Relaxed structures: Pmmn RuB2(001) on Fm-3m TiN(100)

2 cells of RuB2(001) on 3 of TiN(100), with [100] along [011]; the film is strained by +4.6% and −3.4% in the plane and −0.2% along its normal. The learned potential PET-MAD placed the film on the substrate, for up to three pairs of terminations. DFT then relaxed up to 6 Å on each side of the interface, with the rest of the substrate held and the rest of the film rigid, and the same atoms of each slab alone.

The interface (24 B, 18 N, 12 Ru and 18 Ti atoms), relaxed in r2SCAN+rVV10:
72
Lattice="2.9929 0 0 0 8.9787 0 0 0 38.4" pbc="T T F"
N 0.001 0 7.544
N 0.001 2.993 7.544
N 0.001 5.985 7.544
Ti 1.496 1.494 7.726
Ti 1.496 4.487 7.726
Ti 1.496 7.48 7.726
N 1.496 1.495 9.707
Ti 2.991 2.991 9.727
N 1.496 4.488 9.707
Ti 2.991 5.984 9.727
N 1.496 7.481 9.707
Ti 2.991 8.977 9.727
Ti 1.494 1.496 11.807
N 2.992 2.992 11.837
Ti 1.494 4.489 11.807
N 2.992 5.984 11.837
Ti 1.494 7.482 11.807
N 2.992 8.977 11.837
N 1.494 1.496 13.899
Ti 2.991 3.003 13.939
N 1.494 4.492 13.937
Ti 2.991 5.985 13.92
N 1.494 7.479 13.937
Ti 2.991 8.968 13.939
Ti 1.494 1.496 15.986
N 2.99 3.005 16.056
Ti 1.494 4.561 16.055
N 2.99 5.985 16.074
Ti 1.494 7.41 16.055
N 2.99 8.966 16.056
N 1.494 1.496 18.021
Ti 2.99 0.08 18.095
Ti 2.99 2.911 18.095
N 1.494 4.521 18.201
N 1.494 7.45 18.201
Ti 2.989 5.985 18.729
Ru 1.493 3.812 20.211
Ru 1.493 8.158 20.21
B 2.99 0.631 20.911
B 2.989 2.36 20.911
B 2.99 5.152 20.996
B 2.99 6.818 20.997
B 1.493 0.175 22.081
B 1.493 2.816 22.081
B 1.493 4.652 22.138
B 1.493 7.317 22.138
Ru 2.989 1.495 22.964
Ru 2.99 5.985 23.008
Ru 1.493 3.739 24.165
Ru 1.492 8.231 24.165
B 2.988 0.585 25.04
B 2.99 2.406 25.04
B 2.988 5.074 25.04
B 2.99 6.895 25.04
B 1.493 0.163 26.124
B 1.492 2.829 26.123
B 1.493 4.652 26.124
B 1.492 7.318 26.123
Ru 2.988 1.496 26.995
Ru 2.988 5.986 26.995
Ru 1.495 3.739 28.151
Ru 1.495 8.229 28.151
B 2.989 0.561 29.059
B 2.99 2.43 29.06
B 2.989 5.051 29.059
B 2.99 6.919 29.06
B 1.492 0.095 30.186
B 1.492 2.895 30.188
B 1.492 4.585 30.186
B 1.492 7.384 30.188
Ru 2.99 1.494 30.88
Ru 2.99 5.983 30.88

The strained slab of Pmmn RuB2(001) alone (24 B and 12 Ru atoms), relaxed in r2SCAN+rVV10:
36
Lattice="2.9929 0 0 0 8.9787 0 0 0 24" pbc="T T F"
Ru 1.49 3.74 6.672
Ru 1.49 8.23 6.672
B 2.986 0.628 7.395
B 2.986 2.363 7.395
B 2.986 5.118 7.395
B 2.986 6.852 7.395
B 1.49 0.177 8.526
B 1.49 2.814 8.526
B 1.49 4.667 8.526
B 1.49 7.303 8.526
Ru 2.986 1.496 9.405
Ru 2.986 5.985 9.405
Ru 1.489 3.741 10.585
Ru 1.489 8.23 10.585
B 2.985 0.585 11.459
B 2.986 2.406 11.458
B 2.985 5.074 11.459
B 2.986 6.896 11.458
B 1.489 0.163 12.543
B 1.489 2.829 12.542
B 1.489 4.652 12.543
B 1.489 7.318 12.542
Ru 2.985 1.497 13.414
Ru 2.985 5.986 13.414
Ru 1.491 3.74 14.569
Ru 1.491 8.229 14.569
B 2.986 0.562 15.477
B 2.987 2.43 15.478
B 2.986 5.051 15.477
B 2.987 6.919 15.478
B 1.488 0.096 16.605
B 1.489 2.895 16.606
B 1.488 4.585 16.605
B 1.489 7.385 16.606
Ru 2.986 1.494 17.298
Ru 2.986 5.983 17.298
